Relaxed structures from a DFT study of Co substituting for Si at the coincidence interface of B20 CoSi(001) with TiN(001)

They can include metastable forms and reference structures, such as a clean host or a free molecule. Learned potentials proposed many of the starting structures, and made any amorphous part.

A periodic cell (Co49N36Si47Ti36, net moment 7.6 μB), relaxed in r2SCAN with the first 34 atoms held:
168
Lattice="8.7644 0 0 0 8.7644 0 0.3739 -0.2169 22.9423" pbc="T T T"
N 5.925 0.057 19.01
N 5.936 2.935 19.006
N 8.79 2.94 19.036
N 2.962 5.871 19.044
Ti 4.413 7.338 19.049
N 2.968 0.06 19.062
N 8.785 0.053 19.064
N 2.959 2.928 19.065
Ti 4.426 4.424 19.058
Ti 1.547 7.343 19.135
Ti 1.506 1.495 19.152
Ti 1.539 4.403 19.208
Ti 7.34 4.397 19.209
N 8.827 5.878 19.2
Ti 7.326 7.345 19.234
Ti 4.462 1.491 19.299
N 5.85 5.879 19.279
Ti 7.349 1.504 19.689
Co 0.425 5.918 21.166
Co 5.097 5.923 21.295
Si 8.553 8.206 21.546
Co 5.052 1.561 21.612
Si 8.507 3.62 21.563
Si 4.158 3.701 21.565
Si 4.182 8.142 21.558
Co 0.649 1.554 21.657
Si 2.824 1.479 22.137
Si 2.768 5.881 22.097
Si 7.205 1.49 22.332
Co 1.906 3.776 22.336
Si 7.161 5.866 22.259
Co 1.953 8.06 22.337
Co 6.333 3.729 22.407
Co 6.362 8.09 22.392
Co 3.72 3.011 0.741
Si 0.225 5.249 0.724
Si 4.598 5.248 0.719
Co 3.738 7.352 0.68
Co 8.145 7.355 0.681
Si 0.266 0.838 0.782
Si 4.619 0.838 0.778
Co 8.125 3.03 0.786
Si 1.594 3.041 1.55
Si 1.606 7.404 1.535
Co 2.487 0.781 1.625
Co 6.877 0.79 1.633
Si 5.968 3.045 1.585
Co 2.471 5.184 1.599
Co 6.858 5.191 1.616
Si 5.99 7.417 1.557
Co 0.286 1.715 2.911
Co 4.661 1.713 2.909
Co 0.278 6.104 2.896
Co 4.656 6.102 2.888
Si 3.784 3.869 2.952
Si 8.178 3.876 2.967
Si 3.792 8.234 2.952
Si 8.182 8.234 2.951
Si 2.427 1.668 3.765
Si 6.806 1.668 3.77
Co 1.555 3.917 3.818
Co 5.928 3.918 3.817
Si 2.423 6.053 3.76
Si 6.801 6.055 3.765
Co 1.556 8.282 3.814
Co 5.938 8.286 3.812
Si 0.23 0.84 5.136
Si 4.612 0.84 5.144
Co 3.746 2.994 5.098
Co 8.121 2.991 5.093
Si 0.237 5.239 5.148
Si 4.607 5.237 5.148
Co 3.747 7.372 5.106
Co 8.124 7.372 5.101
Si 1.604 3.042 5.942
Si 5.983 3.043 5.946
Co 2.475 0.788 6.001
Co 6.847 0.783 6.025
Co 2.47 5.204 6.027
Co 6.848 5.188 6.018
Si 1.608 7.418 5.974
Si 5.983 7.42 5.96
Co 0.303 1.708 7.267
Co 4.711 1.72 7.285
Si 3.791 3.89 7.335
Si 8.184 3.867 7.319
Co 0.287 6.11 7.306
Co 4.696 6.123 7.31
Si 3.786 8.242 7.384
Si 8.195 8.243 7.355
Si 2.438 1.644 8.107
Co 1.536 3.904 8.137
Si 6.847 1.646 8.159
Co 5.933 3.948 8.178
Si 6.821 6.033 8.189
Co 1.556 8.266 8.204
Co 5.936 8.312 8.241
Si 2.392 6.07 8.257
Co 3.759 2.947 9.4
Co 8.165 2.957 9.412
Co 3.785 7.347 9.503
Co 8.086 7.343 9.478
Si 0.296 5.285 9.645
Si 0.276 0.748 9.667
Si 4.66 0.801 9.759
Si 4.652 5.215 9.751
Si 1.557 2.903 10.162
Si 5.917 2.935 10.151
Co 2.494 0.798 10.261
Co 2.49 5.019 10.32
Si 6 7.359 10.367
Co 6.898 0.863 10.513
Co 6.91 4.991 10.531
Co 1.522 7.357 10.679
Ti 2.979 2.949 12.322
Ti 8.824 5.884 12.335
Ti 8.803 0.015 12.525
Ti 2.998 0.038 12.629
N 7.339 1.458 12.556
N 7.348 4.455 12.586
Ti 2.989 5.872 12.563
Ti 5.871 -0.014 12.687
N 1.497 1.499 12.749
Ti 5.887 2.956 12.715
Ti 8.822 2.96 12.659
Ti 5.882 5.913 12.692
N 1.508 7.325 12.675
N 4.43 1.501 12.757
N 1.481 4.429 12.757
N 4.423 4.407 12.786
N 4.392 7.33 12.781
N 7.412 7.314 12.836
N 2.958 0.034 14.785
N 5.9 0.033 14.802
N 8.822 0.035 14.77
Ti 1.514 1.511 14.785
Ti 4.411 1.509 14.81
Ti 7.368 1.479 14.752
N 2.959 2.954 14.816
N 5.897 2.955 14.796
N 8.808 2.954 14.774
Ti 1.505 4.408 14.781
Ti 4.406 4.404 14.843
Ti 7.372 4.434 14.807
N 2.958 5.874 14.798
N 5.896 5.87 14.835
Ti 1.494 7.327 14.822
Ti 7.378 7.326 14.832
N 8.819 5.87 14.863
Ti 4.434 7.336 14.856
N 7.363 1.493 16.897
Ti 2.976 0.042 16.97
Ti 8.783 0.041 17.019
Ti 5.915 0.065 16.98
N 1.499 1.49 16.987
N 4.436 1.497 16.99
Ti 5.912 2.925 16.962
Ti 8.792 2.945 16.973
Ti 2.977 2.953 17.011
N 1.5 4.41 17.036
N 4.434 4.408 16.983
N 7.355 4.417 17.011
Ti 2.947 5.866 16.971
Ti 5.9 5.874 16.988
N 1.498 7.344 17.01
N 4.434 7.339 16.982
N 7.357 7.331 17.044
Ti 8.817 5.873 17.065

A periodic cell (Co49N36Si47Ti36, net moment 10.1 μB), relaxed in r2SCAN with the first 34 atoms held:
168
Lattice="8.7644 0 0 0 8.7644 0 0.3739 -0.2169 22.9423" pbc="T T T"
N 5.925 0.057 19.01
N 5.936 2.935 19.006
N 8.79 2.94 19.036
N 2.962 5.871 19.044
Ti 4.413 7.338 19.049
N 2.968 0.06 19.062
N 8.785 0.053 19.064
N 2.959 2.928 19.065
Ti 4.426 4.424 19.058
Ti 1.547 7.343 19.135
Ti 1.506 1.495 19.152
Ti 1.539 4.403 19.208
Ti 7.34 4.397 19.209
N 8.827 5.878 19.2
Ti 7.326 7.345 19.234
Ti 4.462 1.491 19.299
N 5.85 5.879 19.279
Ti 7.349 1.504 19.689
Co 0.425 5.918 21.166
Co 5.097 5.923 21.295
Si 8.553 8.206 21.546
Co 5.052 1.561 21.612
Si 8.507 3.62 21.563
Si 4.158 3.701 21.565
Si 4.182 8.142 21.558
Co 0.649 1.554 21.657
Si 2.824 1.479 22.137
Si 2.768 5.881 22.097
Si 7.205 1.49 22.332
Co 1.906 3.776 22.336
Si 7.161 5.866 22.259
Co 1.953 8.06 22.337
Co 6.333 3.729 22.407
Co 6.362 8.09 22.392
Co 3.72 3.009 0.736
Si 0.223 5.248 0.716
Si 4.598 5.247 0.711
Co 3.739 7.351 0.676
Co 8.144 7.354 0.676
Si 0.265 0.836 0.778
Si 4.618 0.836 0.773
Co 8.124 3.027 0.781
Si 1.591 3.036 1.541
Si 1.606 7.402 1.527
Co 2.487 0.779 1.616
Co 6.875 0.784 1.627
Si 5.966 3.04 1.577
Co 2.471 5.182 1.588
Co 6.858 5.19 1.609
Si 5.99 7.414 1.555
Co 0.279 1.709 2.902
Co 4.66 1.705 2.902
Si 3.784 3.864 2.938
Co 0.276 6.101 2.882
Co 4.655 6.099 2.877
Si 3.796 8.231 2.944
Si 8.177 8.229 2.944
Si 8.174 3.87 2.954
Si 2.418 1.664 3.747
Si 2.421 6.053 3.735
Si 6.803 1.653 3.761
Co 1.551 3.914 3.801
Co 5.928 3.903 3.798
Si 6.796 6.05 3.755
Co 1.556 8.281 3.794
Co 5.938 8.275 3.827
Si 0.219 0.826 5.128
Si 4.609 0.827 5.13
Co 3.731 2.979 5.074
Co 8.103 2.978 5.082
Si 0.223 5.227 5.119
Si 4.618 5.231 5.127
Co 3.742 7.356 5.097
Co 8.123 7.359 5.088
Si 1.585 3.038 5.921
Si 5.973 3.037 5.926
Si 1.605 7.439 5.94
Co 2.46 0.799 5.997
Co 6.862 0.768 6.036
Co 2.481 5.183 5.992
Co 6.826 5.177 5.971
Si 6.018 7.384 6.015
Co 0.271 1.733 7.247
Co 4.678 1.72 7.249
Co 0.367 6.106 7.237
Si 3.773 3.867 7.303
Si 8.132 3.942 7.329
Co 4.675 6.111 7.3
Si 3.786 8.254 7.346
Si 8.115 8.127 7.412
Si 2.411 1.651 8.114
Si 6.811 1.667 8.142
Co 1.523 3.909 8.113
Co 5.874 3.892 8.129
Si 2.429 6.063 8.157
Co 1.52 8.298 8.173
Co 5.894 8.377 8.242
Co 6.914 6.052 8.401
Co 3.725 2.955 9.388
Co 8.131 2.977 9.387
Co 3.784 7.359 9.442
Si 0.265 0.884 9.602
Si 0.198 5.209 9.55
Si 4.697 5.237 9.685
Co 8.28 7.447 9.691
Si 4.625 0.811 9.76
Si 5.874 2.932 10.143
Si 1.54 2.977 10.195
Co 2.447 0.776 10.287
Co 2.452 5.161 10.256
Si 6.048 7.332 10.306
Co 6.882 0.888 10.506
Si 1.706 7.367 10.47
Co 6.919 4.91 10.642
Ti 8.854 5.899 12.201
Ti 8.836 0.019 12.254
Ti 2.952 2.948 12.283
N 7.353 1.449 12.527
N 7.363 4.473 12.608
Ti 2.991 5.855 12.633
Ti 5.888 -0.023 12.673
Ti 2.995 0.058 12.651
Ti 5.87 2.958 12.713
Ti 8.824 2.965 12.656
Ti 5.883 5.927 12.685
N 1.515 7.332 12.688
N 1.477 1.503 12.79
N 4.428 1.509 12.758
N 1.47 4.441 12.794
N 4.415 4.407 12.776
N 4.391 7.339 12.777
N 7.446 7.327 12.834
N 2.96 0.037 14.798
N 5.906 0.036 14.792
N 8.823 0.036 14.826
Ti 1.501 1.503 14.786
Ti 4.412 1.512 14.808
Ti 7.378 1.469 14.757
N 2.956 2.954 14.833
N 5.904 2.955 14.791
N 8.803 2.957 14.781
Ti 1.497 4.409 14.785
Ti 4.408 4.402 14.846
Ti 7.372 4.445 14.802
N 2.957 5.878 14.807
N 5.901 5.877 14.829
Ti 7.393 7.335 14.816
N 8.821 5.872 14.906
Ti 1.489 7.34 14.856
Ti 4.441 7.343 14.853
N 7.361 1.496 16.898
Ti 2.977 0.046 16.97
Ti 8.781 0.043 17.031
Ti 5.918 0.066 16.976
N 1.499 1.492 16.999
N 4.437 1.499 16.992
Ti 5.91 2.928 16.958
Ti 8.79 2.946 16.985
Ti 2.978 2.953 17.014
N 1.5 4.412 17.047
N 4.436 4.409 16.985
N 7.354 4.419 17.011
Ti 2.951 5.865 16.965
Ti 5.901 5.877 16.988
N 1.499 7.345 17.028
N 4.435 7.341 16.982
Ti 8.815 5.876 17.068
N 7.358 7.334 17.051

A periodic cell (Co49N36Si47Ti36, net moment 6.4 μB), relaxed in r2SCAN with the first 34 atoms held:
168
Lattice="8.7644 0 0 0 8.7644 0 0.3739 -0.2169 22.9423" pbc="T T T"
N 5.925 0.057 19.01
N 5.936 2.935 19.006
N 8.79 2.94 19.036
N 2.962 5.871 19.044
Ti 4.413 7.338 19.049
N 2.968 0.06 19.062
N 8.785 0.053 19.064
N 2.959 2.928 19.065
Ti 4.426 4.424 19.058
Ti 1.547 7.343 19.135
Ti 1.506 1.495 19.152
Ti 1.539 4.403 19.208
Ti 7.34 4.397 19.209
N 8.827 5.878 19.2
Ti 7.326 7.345 19.234
Ti 4.462 1.491 19.299
N 5.85 5.879 19.279
Ti 7.349 1.504 19.689
Co 0.425 5.918 21.166
Co 5.097 5.923 21.295
Si 8.553 8.206 21.546
Co 5.052 1.561 21.612
Si 8.507 3.62 21.563
Si 4.158 3.701 21.565
Si 4.182 8.142 21.558
Co 0.649 1.554 21.657
Si 2.824 1.479 22.137
Si 2.768 5.881 22.097
Si 7.205 1.49 22.332
Co 1.906 3.776 22.336
Si 7.161 5.866 22.259
Co 1.953 8.06 22.337
Co 6.333 3.729 22.407
Co 6.362 8.09 22.392
Co 3.696 3.016 0.743
Si 0.205 5.25 0.726
Si 4.58 5.25 0.719
Co 3.716 7.357 0.686
Co 8.124 7.361 0.687
Si 0.246 0.84 0.786
Si 4.597 0.839 0.78
Co 8.103 3.033 0.79
Si 1.579 7.41 1.541
Co 2.459 0.787 1.629
Co 6.849 0.794 1.637
Si 1.566 3.044 1.558
Si 5.94 3.05 1.59
Co 2.444 5.191 1.599
Co 6.83 5.197 1.619
Si 5.962 7.421 1.563
Co 0.241 1.725 2.918
Co 4.616 1.722 2.912
Co 0.235 6.113 2.899
Co 4.613 6.111 2.891
Si 3.74 3.874 2.958
Si 8.133 3.882 2.974
Si 3.749 8.242 2.961
Si 8.139 8.241 2.962
Si 2.375 1.674 3.776
Si 6.753 1.677 3.778
Co 1.507 3.928 3.828
Co 5.874 3.926 3.827
Si 2.376 6.065 3.761
Si 6.751 6.064 3.771
Co 1.508 8.296 3.823
Co 5.886 8.297 3.822
Si 0.168 0.852 5.148
Co 3.677 3.001 5.109
Co 8.052 3.008 5.101
Co 3.682 7.388 5.119
Co 8.064 7.383 5.114
Si 4.542 0.854 5.162
Si 4.546 5.248 5.155
Si 0.173 5.251 5.152
Co 2.396 0.82 6.044
Co 6.777 0.795 6.015
Si 5.903 3.049 5.964
Si 1.534 3.052 5.957
Co 2.408 5.218 6.017
Co 6.773 5.212 6.026
Si 1.54 7.443 5.982
Si 5.914 7.435 5.973
Co 0.198 1.728 7.277
Co 4.579 1.735 7.311
Si 8.093 3.885 7.309
Co 0.209 6.131 7.319
Co 4.61 6.139 7.32
Si 3.692 3.877 7.364
Si 3.712 8.28 7.389
Si 8.098 8.252 7.377
Si 6.695 1.65 8.135
Co 1.472 3.926 8.121
Si 2.288 1.705 8.236
Co 5.819 3.984 8.184
Si 2.347 6.056 8.191
Si 6.749 6.067 8.211
Co 1.467 8.305 8.236
Co 5.856 8.299 8.269
Co 7.946 2.981 9.364
Co 3.611 2.976 9.529
Co 3.672 7.378 9.499
Si 8.893 0.901 9.579
Si 0.16 5.142 9.57
Co 8.095 7.361 9.565
Si 4.531 5.234 9.75
Si 4.493 0.816 9.772
Si 5.767 2.953 10.17
Co 1.302 2.93 10.324
Co 2.329 5.139 10.348
Si 1.557 7.342 10.424
Si 5.923 7.362 10.377
Co 2.255 0.773 10.476
Co 6.776 0.855 10.485
Co 6.799 5.049 10.474
Ti 3.087 2.965 12.206
Ti 8.853 5.876 12.178
Ti 8.835 -0.012 12.339
N 7.383 1.442 12.536
N 1.59 1.491 12.507
N 7.398 4.451 12.578
Ti 3.053 0.015 12.699
Ti 5.913 -0.025 12.708
Ti 5.938 2.945 12.715
Ti 8.841 2.959 12.652
N 1.544 4.408 12.66
Ti 3.027 5.863 12.661
Ti 5.927 5.907 12.716
N 1.531 7.302 12.733
N 4.466 1.501 12.762
N 4.459 4.402 12.784
N 4.434 7.319 12.764
N 7.46 7.304 12.824
Ti 7.409 1.466 14.749
N 2.985 0.03 14.79
N 5.933 0.028 14.806
N 8.855 0.035 14.766
Ti 1.535 1.503 14.77
Ti 4.438 1.509 14.809
N 2.981 2.946 14.818
N 5.932 2.949 14.8
N 8.843 2.943 14.756
Ti 1.528 4.395 14.756
Ti 4.433 4.39 14.849
Ti 7.412 4.425 14.806
N 2.983 5.865 14.798
N 5.93 5.863 14.839
Ti 1.506 7.324 14.837
Ti 7.419 7.324 14.825
N 8.849 5.859 14.893
Ti 4.467 7.333 14.858
N 7.38 1.49 16.892
Ti 2.989 0.041 16.953
Ti 8.796 0.035 17.021
Ti 5.932 0.063 16.975
N 1.513 1.488 16.957
N 4.449 1.495 16.99
Ti 2.99 2.948 17.002
Ti 5.925 2.923 16.963
Ti 8.806 2.942 16.957
N 1.513 4.406 17.023
N 4.448 4.404 16.984
N 7.369 4.415 17.012
Ti 2.96 5.861 16.96
Ti 5.914 5.871 16.982
N 1.51 7.341 17.022
N 4.449 7.335 16.982
N 7.371 7.328 17.046
Ti 8.828 5.869 17.064

A periodic cell (Co49N36Si47Ti36, net moment 6.9 μB), relaxed in r2SCAN with the first 34 atoms held:
168
Lattice="8.7644 0 0 0 8.7644 0 0.3739 -0.2169 22.9423" pbc="T T T"
N 5.925 0.057 19.01
N 5.936 2.935 19.006
N 8.79 2.94 19.036
N 2.962 5.871 19.044
Ti 4.413 7.338 19.049
N 2.968 0.06 19.062
N 8.785 0.053 19.064
N 2.959 2.928 19.065
Ti 4.426 4.424 19.058
Ti 1.547 7.343 19.135
Ti 1.506 1.495 19.152
Ti 1.539 4.403 19.208
Ti 7.34 4.397 19.209
N 8.827 5.878 19.2
Ti 7.326 7.345 19.234
Ti 4.462 1.491 19.299
N 5.85 5.879 19.279
Ti 7.349 1.504 19.689
Co 0.425 5.918 21.166
Co 5.097 5.923 21.295
Si 8.553 8.206 21.546
Co 5.052 1.561 21.612
Si 8.507 3.62 21.563
Si 4.158 3.701 21.565
Si 4.182 8.142 21.558
Co 0.649 1.554 21.657
Si 2.824 1.479 22.137
Si 2.768 5.881 22.097
Si 7.205 1.49 22.332
Co 1.906 3.776 22.336
Si 7.161 5.866 22.259
Co 1.953 8.06 22.337
Co 6.333 3.729 22.407
Co 6.362 8.09 22.392
Co 3.716 3.009 0.737
Si 0.221 5.245 0.719
Si 4.596 5.244 0.714
Co 3.736 7.348 0.676
Co 8.142 7.352 0.676
Si 0.264 0.836 0.777
Si 4.616 0.835 0.772
Co 8.123 3.028 0.783
Si 1.589 3.035 1.547
Si 1.603 7.397 1.527
Co 2.483 0.779 1.614
Co 6.875 0.785 1.625
Si 5.965 3.042 1.579
Co 2.467 5.176 1.592
Co 6.856 5.188 1.611
Si 5.985 7.411 1.552
Co 0.275 1.709 2.901
Co 4.656 1.707 2.898
Si 3.778 3.86 2.948
Co 0.272 6.095 2.888
Co 4.648 6.094 2.881
Si 3.787 8.229 2.938
Si 8.174 8.224 2.939
Si 8.174 3.868 2.963
Si 2.416 1.66 3.747
Si 2.417 6.036 3.744
Si 6.796 1.665 3.76
Co 1.549 3.901 3.831
Co 5.923 3.909 3.807
Si 6.79 6.047 3.755
Co 1.55 8.264 3.794
Co 5.93 8.281 3.802
Si 0.212 0.824 5.113
Si 4.607 0.831 5.133
Co 3.74 2.969 5.086
Co 8.106 2.978 5.09
Si 0.222 5.222 5.137
Si 4.604 5.226 5.139
Co 3.72 7.362 5.09
Co 8.108 7.358 5.082
Co 2.43 0.758 5.941
Si 5.976 3.056 5.944
Si 1.585 7.396 5.944
Si 5.963 7.422 5.949
Co 6.847 0.769 6.011
Si 1.62 2.999 5.978
Co 2.486 5.183 6.008
Co 6.825 5.204 6.007
Co 0.243 1.687 7.241
Co 4.744 1.723 7.255
Si 8.15 3.872 7.295
Co 0.256 6.095 7.277
Co 4.66 6.144 7.286
Si 3.748 3.811 7.352
Si 8.164 8.214 7.353
Si 3.747 8.329 7.393
Co 2.468 1.704 8.131
Co 1.506 3.966 8.122
Si 6.817 1.643 8.153
Co 5.905 3.983 8.163
Si 2.413 6.07 8.156
Si 6.812 6.067 8.197
Co 1.522 8.232 8.163
Co 5.925 8.282 8.219
Co 8.13 2.984 9.376
Co 3.78 3.035 9.51
Co 3.78 7.355 9.463
Si 0.265 0.849 9.557
Si 0.237 5.19 9.577
Co 8.175 7.352 9.557
Si 4.617 0.834 9.681
Si 4.645 5.242 9.758
Si 1.552 2.93 10.138
Si 5.925 2.966 10.143
Co 2.438 0.717 10.281
Co 2.426 5.16 10.3
Si 1.64 7.339 10.409
Si 6.029 7.388 10.373
Co 6.898 0.898 10.487
Co 6.902 5.037 10.506
Ti 8.842 0.02 12.246
Ti 8.85 5.899 12.194
Ti 2.966 2.959 12.29
N 7.358 1.452 12.529
N 7.369 4.476 12.586
Ti 2.997 5.869 12.647
Ti 5.89 -0.01 12.682
Ti 2.99 0.052 12.656
N 4.427 1.511 12.748
Ti 5.876 2.962 12.714
Ti 8.825 2.967 12.658
Ti 5.899 5.926 12.681
N 1.511 7.332 12.715
N 1.484 1.501 12.777
N 1.479 4.438 12.767
N 4.426 4.413 12.779
N 4.393 7.34 12.778
N 7.451 7.332 12.831
N 2.963 0.039 14.799
N 5.908 0.038 14.796
N 8.825 0.039 14.826
Ti 1.502 1.505 14.783
Ti 4.411 1.514 14.808
Ti 7.381 1.472 14.756
N 2.958 2.957 14.827
N 5.907 2.958 14.788
N 8.806 2.959 14.777
Ti 1.5 4.409 14.78
Ti 4.412 4.405 14.847
Ti 7.376 4.446 14.809
N 2.961 5.879 14.806
N 5.905 5.879 14.828
Ti 4.446 7.344 14.849
Ti 7.396 7.337 14.812
N 8.824 5.873 14.905
Ti 1.488 7.341 14.852
N 7.362 1.497 16.897
Ti 2.978 0.048 16.968
Ti 8.783 0.043 17.032
Ti 5.919 0.067 16.976
N 1.5 1.493 16.998
N 4.438 1.5 16.991
Ti 5.91 2.929 16.956
Ti 8.792 2.947 16.979
Ti 2.979 2.954 17.011
N 1.501 4.413 17.043
N 4.437 4.41 16.984
N 7.356 4.42 17.013
Ti 2.951 5.865 16.964
Ti 5.903 5.877 16.986
N 1.5 7.346 17.029
N 4.437 7.341 16.982
N 7.359 7.335 17.049
Ti 8.816 5.876 17.068

A slab (Co49N36Si47Ti36, net moment 6 μB), relaxed in r2SCAN with the first 34 atoms held:
168
Lattice="8.7644 0 0 0 8.7644 0 0 0 33.68" pbc="T T F"
N 5.925 0.057 12.906
N 0.026 2.94 12.932
N 5.936 2.935 12.901
N 2.962 5.871 12.94
Ti 4.413 7.338 12.945
N 0.021 0.053 12.96
N 2.968 0.06 12.958
Ti 1.506 1.495 13.048
N 2.959 2.928 12.961
Ti 4.426 4.424 12.954
Ti 1.547 7.343 13.03
Ti 1.539 4.403 13.104
Ti 7.34 4.397 13.105
N 0.063 5.878 13.096
Ti 7.326 7.345 13.13
Ti 4.462 1.491 13.195
N 5.85 5.879 13.174
Ti 7.349 1.504 13.584
Co 0.425 5.918 15.061
Co 5.097 5.923 15.191
Si 8.553 8.206 15.441
Co 5.052 1.561 15.507
Si 8.507 3.62 15.458
Si 4.158 3.701 15.461
Si 4.182 8.142 15.454
Co 0.649 1.554 15.553
Si 2.824 1.479 16.033
Si 2.768 5.881 15.992
Si 7.205 1.49 16.228
Co 1.906 3.776 16.232
Si 7.161 5.866 16.155
Co 1.953 8.06 16.233
Co 6.333 3.729 16.303
Co 6.362 8.09 16.288
N 1.508 1.493 6.531
N 4.429 1.493 6.511
N 7.351 1.493 6.497
N 1.51 4.418 6.54
N 4.427 4.417 6.543
N 7.352 4.42 6.538
N 1.509 7.334 6.548
N 4.427 7.335 6.54
N 7.353 7.333 6.538
Ti 0.048 0.031 6.705
Ti 2.967 0.035 6.708
Ti 5.892 0.029 6.698
Ti 0.048 2.956 6.702
Ti 2.967 2.953 6.707
Ti 5.892 2.958 6.698
Ti 0.043 5.875 6.743
Ti 2.967 5.876 6.726
Ti 5.896 5.876 6.731
N 0.045 0.035 8.723
N 2.968 0.034 8.712
N 5.894 0.037 8.709
Ti 1.502 1.494 8.748
Ti 4.429 1.495 8.713
Ti 7.358 1.495 8.695
N 0.045 2.951 8.72
N 2.969 2.954 8.715
N 5.894 2.951 8.708
Ti 1.5 4.409 8.75
N 2.967 5.875 8.719
N 5.893 5.876 8.748
Ti 7.354 7.338 8.746
Ti 4.434 4.41 8.768
Ti 7.354 4.413 8.75
N 0.047 5.876 8.773
Ti 1.501 7.341 8.771
Ti 4.434 7.341 8.765
N 7.357 1.494 10.832
Ti 2.952 5.871 10.845
Ti 0.014 0.045 10.902
Ti 2.98 0.045 10.86
Ti 5.913 0.063 10.866
N 1.499 1.493 10.894
N 4.435 1.496 10.885
Ti 0.023 2.946 10.894
Ti 2.974 2.946 10.868
Ti 5.916 2.922 10.864
N 1.5 4.407 10.939
N 4.438 4.41 10.883
N 7.351 4.419 10.933
Ti 0.044 5.872 10.917
Ti 5.899 5.878 10.879
N 1.498 7.346 10.931
N 4.437 7.34 10.878
N 7.351 7.332 10.938
Co 4.11 7.135 17.518
Co 8.518 7.139 17.516
Si 0.64 0.621 17.62
Si 4.992 0.62 17.614
Co 4.093 2.793 17.576
Co 8.498 2.812 17.623
Si 0.596 5.03 17.561
Si 4.972 5.031 17.553
Si 1.966 2.822 18.387
Si 6.341 2.829 18.422
Co 2.844 4.964 18.432
Si 1.979 7.187 18.37
Si 6.363 7.198 18.394
Co 2.86 0.566 18.458
Co 7.25 0.571 18.468
Co 7.231 4.972 18.454
Co 0.657 1.498 19.747
Co 5.037 1.496 19.744
Co 0.653 5.886 19.731
Co 5.03 5.881 19.721
Si 4.16 3.649 19.786
Si 8.551 3.658 19.804
Si 4.168 8.019 19.782
Si 8.555 8.018 19.785
Si 7.179 1.449 20.609
Si 2.797 1.451 20.596
Si 2.798 5.834 20.585
Si 7.173 5.836 20.601
Co 1.933 8.073 20.644
Co 6.31 8.069 20.647
Co 1.934 3.698 20.655
Co 6.298 3.693 20.662
Co 4.104 2.76 21.938
Co 8.487 2.775 21.929
Co 4.113 7.152 21.927
Co 8.492 7.16 21.928
Si 0.6 0.625 21.973
Si 4.993 0.626 21.985
Si 0.602 5.018 21.975
Si 4.985 5.016 21.978
Si 1.97 2.831 22.793
Si 6.361 2.82 22.804
Co 2.845 4.964 22.848
Co 7.221 4.97 22.845
Si 1.976 7.205 22.778
Si 6.36 7.205 22.796
Co 2.857 0.592 22.867
Co 7.225 0.577 22.855
Co 0.658 1.52 24.092
Co 5.047 1.517 24.134
Co 0.672 5.9 24.106
Co 5.049 5.889 24.123
Si 4.152 3.651 24.201
Si 8.532 3.665 24.183
Si 4.167 8.024 24.189
Si 8.547 8.056 24.232
Si 7.205 1.428 25.034
Si 2.742 1.458 25.037
Co 1.889 3.702 25.004
Co 6.288 3.68 25.023
Si 2.794 5.824 25.003
Si 7.17 5.832 25.007
Co 1.944 8.045 24.976
Co 6.282 8.062 25.029
Co 4.129 2.753 26.297
Co 8.512 2.789 26.301
Co 4.136 7.126 26.301
Co 8.512 7.102 26.293
Co 0.699 0.631 26.503
Si 5.015 0.601 26.545
Si 0.636 4.99 26.59
Si 5.014 4.984 26.574
Co 2.817 4.932 27.133
Co 7.197 4.926 27.136
Si 1.965 7.141 27.146
Co 2.858 0.539 27.182
Co 7.166 0.544 27.151
Si 1.97 2.766 27.184
Si 6.356 2.765 27.188
Si 6.367 7.123 27.195
